Relaxed structures from a DFT study of interstitial H near the interface of SiO2 on the polar faces of GaN

They can include metastable forms and reference structures, such as a clean host or a free molecule. Learned potentials proposed many of the starting structures, and made any amorphous part.

A periodic cell (Ga79H7N75O73Si33, net moment 1 μB), relaxed in HSE06:
267
Lattice="11.4786 0 0 -0.4415 11.4701 0 0.483 -0.349 25.1699" pbc="T T T"
N 2.298 8.858 0.436
N 8.462 7.212 0.505
N 4.592 11.126 0.603
N 9.382 4.195 0.705
N 6.247 4.893 0.749
N 3.224 5.744 0.721
N 0.119 6.491 0.722
N 5.411 8.023 0.686
N 10.707 9.575 0.831
N 7.72 10.365 0.846
N 1.89 0.47 0.853
N 10.312 1.199 0.912
N 7.197 1.944 0.894
N 1.01 3.478 0.857
N 4.109 2.731 0.971
Ga 4.067 9.358 1.207
Ga 8.013 5.444 1.265
Ga 1.88 7.072 1.267
Ga 10.254 7.746 1.256
Ga 7.201 8.555 1.313
Ga 1.026 10.098 1.319
Ga 6.758 0.131 1.372
Ga 3.719 0.892 1.357
Ga 8.976 2.444 1.439
Ga 2.764 4.006 1.439
Ga 11.123 4.75 1.366
Ga 4.997 6.216 1.373
Ga 0.563 1.712 1.502
Ga 5.877 3.199 1.527
Ga 9.451 10.899 1.497
N 10.252 7.782 3.245
N 4.066 9.321 3.195
N 6.754 0.152 3.325
N 3.677 0.896 3.337
N 11.145 4.731 3.323
N 8.057 5.501 3.256
N 4.984 6.27 3.315
N 1.894 7.052 3.25
N 7.203 8.529 3.257
N 1.014 10.079 3.282
N 0.58 1.685 3.422
N 8.952 2.448 3.39
N 5.864 3.205 3.44
N 2.765 3.986 3.372
N 9.411 10.852 3.42
Ga 3.215 5.78 3.948
Ga 0.118 6.529 3.904
Ga 8.508 7.264 3.932
Ga 5.413 8.069 3.913
Ga 2.339 8.822 3.925
Ga 10.736 9.548 3.946
Ga 1.909 0.383 3.965
Ga 10.284 1.176 4.023
Ga 7.189 1.917 4.006
Ga 4.081 2.687 4.002
Ga 0.997 3.481 3.996
Ga 9.373 4.248 3.963
Ga 6.312 5.01 3.98
Ga 7.622 10.321 3.963
Ga 4.548 11.08 3.952
H 5.835 9.791 4.85
N 1.888 0.385 5.92
N 7.171 1.918 5.944
N 0.993 3.466 5.928
N 9.367 4.249 5.914
N 6.302 5.002 5.928
N 3.222 5.764 5.895
N 0.124 6.526 5.877
N 8.503 7.279 5.898
N 5.417 8.032 5.919
N 2.348 8.831 5.891
N 10.747 9.559 5.9
N 7.646 10.329 5.941
N 4.529 11.105 5.944
N 10.284 1.168 5.97
N 4.072 2.7 5.953
Ga 8.936 2.456 6.535
Ga 11.144 4.735 6.529
Ga 1.902 7.041 6.503
Ga 10.268 7.793 6.535
Ga 9.425 10.825 6.549
Ga 6.754 0.136 6.574
Ga 3.636 0.907 6.562
Ga 0.59 1.677 6.564
Ga 5.855 3.217 6.554
Ga 2.744 3.998 6.555
Ga 8.05 5.511 6.59
Ga 4.976 6.255 6.58
Ga 7.19 8.544 6.577
Ga 4.103 9.311 6.582
Ga 1.014 10.083 6.572
N 1.925 7.044 8.432
N 6.762 0.137 8.528
N 3.637 0.903 8.512
N 0.604 1.667 8.521
N 8.918 2.453 8.463
N 5.841 3.227 8.502
N 2.714 4.01 8.496
N 11.137 4.714 8.472
N 4.984 6.266 8.541
N 10.259 7.797 8.49
N 7.196 8.554 8.539
N 1.014 10.09 8.549
N 9.435 10.809 8.498
N 8.028 5.508 8.555
N 4.123 9.313 8.555
Ga 10.266 1.173 9.012
Ga 0.155 6.519 8.998
Ga 7.162 1.948 9.129
Ga 4.046 2.73 9.062
Ga 9.369 4.22 9.125
Ga 2.328 8.793 9.142
Ga 4.542 11.133 9.123
Ga 1.902 0.394 9.227
Ga 0.972 3.459 9.183
Ga 6.262 4.981 9.242
Ga 3.208 5.771 9.178
Ga 8.51 7.281 9.199
Ga 5.458 8.021 9.205
Ga 10.746 9.541 9.206
Ga 7.673 10.339 9.165
N 10.23 1.184 10.888
N 3.984 2.759 10.945
N 0.217 6.52 10.863
N 7.121 1.956 11.077
N 9.352 4.206 11.063
N 3.221 5.765 11.101
N 2.369 8.8 11.089
N 7.739 10.368 11.112
N 4.531 11.15 11.105
N 0.892 3.429 11.205
N 8.506 7.27 11.176
N 5.481 8.05 11.223
N 10.789 9.485 11.247
N 1.926 0.405 11.283
N 6.213 4.954 11.254
Ga 4.125 9.339 11.464
Ga 11.098 4.842 11.599
Ga 6.796 0.159 11.693
Ga 3.744 1.047 11.729
Ga 0.431 1.573 11.695
Ga 8.919 2.415 11.657
Ga 5.715 3.118 11.722
Ga 10.345 7.595 11.665
Ga 9.537 10.908 11.671
Ga 2.711 3.997 11.785
Ga 8.016 5.448 11.768
Ga 1.888 6.999 11.779
Ga 7.267 8.621 11.881
Ga 1.093 10.033 11.92
Ga 4.909 6.267 11.957
O 10.623 6.04 13.052
O 10.96 0.334 13.173
O 4.874 2.056 13.204
H 2.717 3.927 13.315
H 1.665 6.939 13.292
O 6.647 -0.15 13.434
O 8.95 1.998 13.419
O 8.185 5.302 13.557
O 7.397 8.954 13.671
O 1.482 9.77 13.663
O 4.784 6.383 13.782
Si 9.828 0.934 14.241
Si 9.603 5.577 14.242
Si 7.073 10.372 14.392
O 8.501 11.129 14.729
Si 4.95 2.423 14.809
O 6.053 3.629 14.886
O 3.148 8.067 14.926
O 10.142 4.253 14.968
Si 2.382 9.488 14.952
O 3.549 10.624 14.977
Si 3.924 6.664 15.119
O 3.502 2.91 15.332
O 2.812 5.477 15.312
O 9.614 6.822 15.276
O 10.584 1.682 15.456
O 5.415 1.195 15.736
O 0.976 3.498 15.686
O 6.111 10.253 15.703
Si 10.889 3.203 15.934
Si 2.486 4.02 15.928
O 7.368 5.828 16.036
Si 4.741 11.076 15.98
Si 6.774 4.303 16.173
O 1.521 9.564 16.303
Si 8.515 6.931 16.442
O 4.782 6.764 16.532
O 7.9 3.287 16.712
O 8.185 8.506 16.671
O 10.492 9.855 16.859
O 5.624 4.432 17.31
O 10.345 3.338 17.471
O 2.618 4.119 17.511
Si 0.485 9.581 17.511
Si 9.017 9.637 17.497
O 4.254 10.8 17.495
O 8.108 10.96 17.69
Si 5.269 5.924 17.853
O 9.113 6.451 17.865
Si 8.818 3.192 18.051
O 0.527 8.156 18.302
O 0.897 10.784 18.53
O 6.601 6.418 18.685
O 8.572 1.809 18.826
Si 2.748 4.859 18.92
O 4.062 5.812 18.915
Si 4.887 -0.192 19.029
Si 8.014 0.307 18.998
O 9.38 9.192 19.016
O 8.357 4.351 19.096
Si 8.133 5.957 19.06
O 6.427 0.259 19.163
O 1.46 5.792 19.213
O 3.999 1.142 19.286
Si 0.99 7.291 19.594
O 2.911 3.642 19.947
O 4.032 10.031 20.005
Si 1.197 -0.148 20.058
O 2.265 8.038 20.241
O 1.65 1.391 20.274
Si 3.13 2.086 20.283
O 8.161 11.079 20.342
O 8.599 6.616 20.449
Si 9.437 10.099 20.363
O 10.703 11.09 20.492
O 11.228 7.131 20.644
Si 2.873 9.365 20.938
O 1.69 10.459 21.044
Si 9.766 7.359 21.29
O 9.478 8.943 21.475
O 3.954 2.186 21.665
O 5.353 0.047 22.342
O 3.242 8.924 22.463
Si 4.829 1.482 22.806
O 9.651 6.754 22.812
O 5.73 8.961 23.411
O 4.932 4.496 23.502
O 11.061 4.605 23.548
O 1.129 7.648 23.516
O 9.793 2.24 23.622
O 6.036 2.253 23.57
O 8.368 4.418 23.643
O 2.337 5.047 23.568
O 1.123 1.184 23.746
O 6.976 6.568 23.654
O 7.789 -0.248 23.814
O 4.276 6.921 23.811
O 8.32 8.637 23.835
Si 2.295 8.7 23.781
Ga 5.603 10.701 23.78
O 9.91 10.656 23.836
Ga 0.773 5.9 23.932
Si 8.53 7.051 23.937
O 1.659 10.203 23.876
O 3.7 1.039 23.952
Ga 6.606 4.012 23.966
Ga 10.857 0.896 24.107
Si 9.797 3.776 24.051
Si 3.784 5.392 24.094
Si 5.739 7.562 24.088
Si 2.318 0.279 24.265
Si 8.447 10.169 24.25
H 7.653 1.569 25.04
H 1.502 3.074 25.005
H 11.133 9.348 24.986
H 4.672 2.397 25.126

A periodic cell (Ga79H7N75O73Si33, charge -1), relaxed in HSE06:
267
Lattice="11.4786 0 0 -0.4415 11.4701 0 0.483 -0.349 25.1699" pbc="T T T"
N 2.28 8.858 0.415
N 8.473 7.208 0.486
N 4.593 11.131 0.58
N 9.39 4.2 0.706
N 3.232 5.751 0.73
N 0.121 6.493 0.726
N 5.415 8.033 0.665
N 6.245 4.909 0.755
N 10.697 9.584 0.838
N 7.718 10.374 0.822
N 1.901 0.471 0.86
N 10.313 1.194 0.925
N 7.204 1.968 0.869
N 1.017 3.478 0.87
N 4.114 2.725 0.984
Ga 4.056 9.362 1.189
Ga 8.017 5.449 1.27
Ga 1.883 7.075 1.276
Ga 10.255 7.75 1.262
Ga 7.209 8.558 1.298
Ga 1.02 10.101 1.329
Ga 6.761 0.153 1.353
Ga 3.734 0.881 1.394
Ga 8.979 2.448 1.446
Ga 11.129 4.752 1.376
Ga 5.005 6.245 1.399
Ga 0.567 1.708 1.517
Ga 5.881 3.21 1.535
Ga 2.774 4.008 1.454
Ga 9.429 10.897 1.527
N 4.004 9.315 3.131
N 10.267 7.777 3.248
N 7.248 8.499 3.207
N 6.766 0.216 3.278
N 11.151 4.73 3.33
N 8.066 5.493 3.258
N 4.996 6.318 3.335
N 1.891 7.042 3.254
N 0.991 10.083 3.287
N 3.703 0.874 3.362
N 0.584 1.679 3.434
N 8.964 2.457 3.394
N 5.864 3.23 3.445
N 2.776 3.989 3.384
N 9.372 10.846 3.442
Ga 0.125 6.528 3.909
Ga 8.517 7.261 3.919
Ga 2.328 8.823 3.909
Ga 1.927 0.379 3.971
Ga 10.277 1.162 4.028
Ga 7.192 1.935 3.997
Ga 4.091 2.673 4.008
Ga 1.006 3.479 4.001
Ga 9.379 4.249 3.968
Ga 6.306 5.039 3.984
Ga 3.237 5.794 3.953
Ga 5.439 8.186 3.955
Ga 10.712 9.556 3.95
Ga 7.523 10.3 3.992
Ga 4.621 11.01 3.983
H 5.827 9.79 4.613
N 1.885 0.388 5.929
N 7.172 1.915 5.943
N 0.992 3.466 5.935
N 9.368 4.249 5.922
N 6.303 4.995 5.937
N 3.22 5.76 5.903
N 0.125 6.526 5.886
N 8.501 7.281 5.896
N 2.355 8.832 5.886
N 10.751 9.559 5.908
N 10.285 1.171 5.979
N 4.071 2.704 5.963
N 5.409 7.992 5.971
N 7.666 10.335 5.974
N 4.511 11.125 5.984
Ga 8.933 2.453 6.533
Ga 11.144 4.736 6.528
Ga 1.909 7.045 6.498
Ga 10.263 7.795 6.53
Ga 6.749 0.122 6.564
Ga 3.635 0.909 6.569
Ga 0.587 1.676 6.561
Ga 5.858 3.211 6.551
Ga 2.745 3.999 6.553
Ga 8.047 5.516 6.586
Ga 4.975 6.245 6.595
Ga 7.173 8.552 6.565
Ga 4.126 9.313 6.569
Ga 1.021 10.08 6.563
Ga 9.424 10.824 6.553
N 1.926 7.043 8.434
N 6.764 0.137 8.534
N 3.63 0.909 8.529
N 0.601 1.668 8.526
N 8.917 2.452 8.467
N 5.842 3.223 8.508
N 2.712 4.01 8.501
N 11.137 4.714 8.477
N 10.259 7.795 8.493
N 7.198 8.551 8.546
N 1.015 10.088 8.549
N 9.441 10.811 8.512
N 8.028 5.507 8.559
N 4.981 6.252 8.564
N 4.124 9.311 8.564
Ga 10.264 1.173 9.011
Ga 0.156 6.519 8.992
Ga 7.161 1.943 9.126
Ga 4.046 2.732 9.062
Ga 9.367 4.219 9.121
Ga 2.33 8.793 9.134
Ga 4.542 11.133 9.109
Ga 1.898 0.392 9.219
Ga 0.972 3.458 9.176
Ga 6.264 4.975 9.243
Ga 3.206 5.768 9.182
Ga 8.507 7.281 9.194
Ga 5.46 8.016 9.193
Ga 10.749 9.541 9.198
Ga 7.673 10.337 9.157
N 10.23 1.185 10.892
N 0.217 6.519 10.863
N 3.984 2.761 10.951
N 7.122 1.954 11.079
N 9.351 4.204 11.064
N 3.218 5.763 11.11
N 2.367 8.798 11.087
N 7.738 10.366 11.113
N 4.53 11.149 11.104
N 0.893 3.429 11.204
N 8.507 7.267 11.181
N 5.482 8.046 11.227
N 10.79 9.484 11.246
N 1.922 0.403 11.284
N 6.215 4.951 11.263
Ga 4.125 9.336 11.443
Ga 11.099 4.84 11.591
Ga 6.794 0.156 11.686
Ga 3.74 1.042 11.711
Ga 0.433 1.576 11.682
Ga 8.918 2.413 11.657
Ga 5.717 3.115 11.72
Ga 10.345 7.598 11.651
Ga 9.535 10.905 11.663
Ga 2.709 3.996 11.787
Ga 8.018 5.446 11.767
Ga 1.886 7.001 11.778
Ga 7.265 8.62 11.877
Ga 1.093 10.031 11.913
Ga 4.909 6.267 11.953
O 10.634 6.025 13.056
O 10.949 0.319 13.178
O 4.878 2.055 13.206
H 2.704 3.921 13.318
H 1.662 6.947 13.292
O 6.649 -0.142 13.434
O 8.953 2.002 13.425
O 8.19 5.292 13.559
O 7.394 8.956 13.671
O 1.478 9.766 13.661
O 4.779 6.379 13.785
Si 9.824 0.929 14.24
Si 9.609 5.57 14.239
Si 7.069 10.373 14.388
O 8.491 11.133 14.744
Si 4.952 2.42 14.805
O 6.053 3.627 14.888
O 3.146 8.066 14.935
Si 2.378 9.487 14.947
O 10.141 4.253 14.986
O 3.544 10.626 14.975
Si 3.919 6.661 15.117
O 3.504 2.908 15.331
O 2.805 5.476 15.315
O 9.613 6.821 15.269
O 10.584 1.675 15.457
O 5.412 1.194 15.74
O 0.976 3.49 15.695
O 6.103 10.249 15.7
Si 10.889 3.194 15.938
Si 2.487 4.015 15.925
O 7.363 5.829 16.033
Si 4.737 11.075 15.978
Si 6.776 4.302 16.171
O 1.516 9.568 16.297
Si 8.514 6.93 16.433
O 4.777 6.757 16.534
O 7.904 3.288 16.71
O 8.181 8.505 16.665
O 10.486 9.858 16.851
O 5.629 4.427 17.312
O 10.347 3.324 17.478
O 2.63 4.111 17.508
Si 0.48 9.586 17.503
Si 9.011 9.639 17.488
O 4.248 10.795 17.492
O 8.099 10.96 17.684
Si 5.269 5.919 17.853
O 9.112 6.447 17.855
Si 8.817 3.189 18.051
O 0.523 8.162 18.295
O 0.89 10.794 18.518
O 6.601 6.417 18.68
O 8.561 1.806 18.826
Si 2.747 4.854 18.915
O 4.066 5.803 18.918
Si 4.876 -0.193 19.026
Si 8.004 0.303 18.996
O 9.373 9.194 19.006
O 8.358 4.351 19.093
Si 8.134 5.958 19.054
O 6.418 0.257 19.158
O 1.459 5.792 19.189
O 3.991 1.143 19.274
Si 0.99 7.29 19.583
O 2.896 3.639 19.946
O 4.018 10.033 20.004
Si 1.19 -0.149 20.05
O 2.27 8.03 20.225
O 1.652 1.385 20.278
Si 3.13 2.085 20.285
O 8.15 11.07 20.336
O 8.601 6.623 20.436
Si 9.433 10.099 20.355
O 10.69 11.103 20.469
O 11.228 7.122 20.628
Si 2.863 9.357 20.938
O 1.667 10.438 21.029
Si 9.771 7.356 21.285
O 9.493 8.943 21.461
O 3.969 2.189 21.653
O 5.341 0.047 22.344
O 3.224 8.915 22.459
Si 4.834 1.487 22.809
O 9.651 6.747 22.797
O 5.734 8.957 23.381
O 4.924 4.485 23.512
O 11.06 4.614 23.544
O 1.105 7.658 23.501
O 9.81 2.244 23.621
O 6.048 2.258 23.556
O 8.369 4.41 23.643
O 2.339 5.06 23.576
O 6.983 6.57 23.638
O 7.794 -0.256 23.777
O 1.125 1.194 23.761
O 4.285 6.916 23.799
O 8.337 8.639 23.815
Si 2.274 8.707 23.784
Ga 5.606 10.696 23.777
O 9.915 10.663 23.814
O 3.693 1.068 23.946
Ga 0.772 5.908 23.944
Si 8.536 7.052 23.93
O 1.663 10.221 23.862
Ga 6.605 4.019 23.982
Ga 10.861 0.896 24.127
Si 9.802 3.779 24.058
Si 3.788 5.395 24.108
Si 5.745 7.564 24.077
Si 8.454 10.173 24.235
Si 2.325 0.292 24.277
H 7.664 1.613 25.016
H 1.51 3.069 25.019
H 11.114 9.363 24.996
H 4.663 2.38 25.139
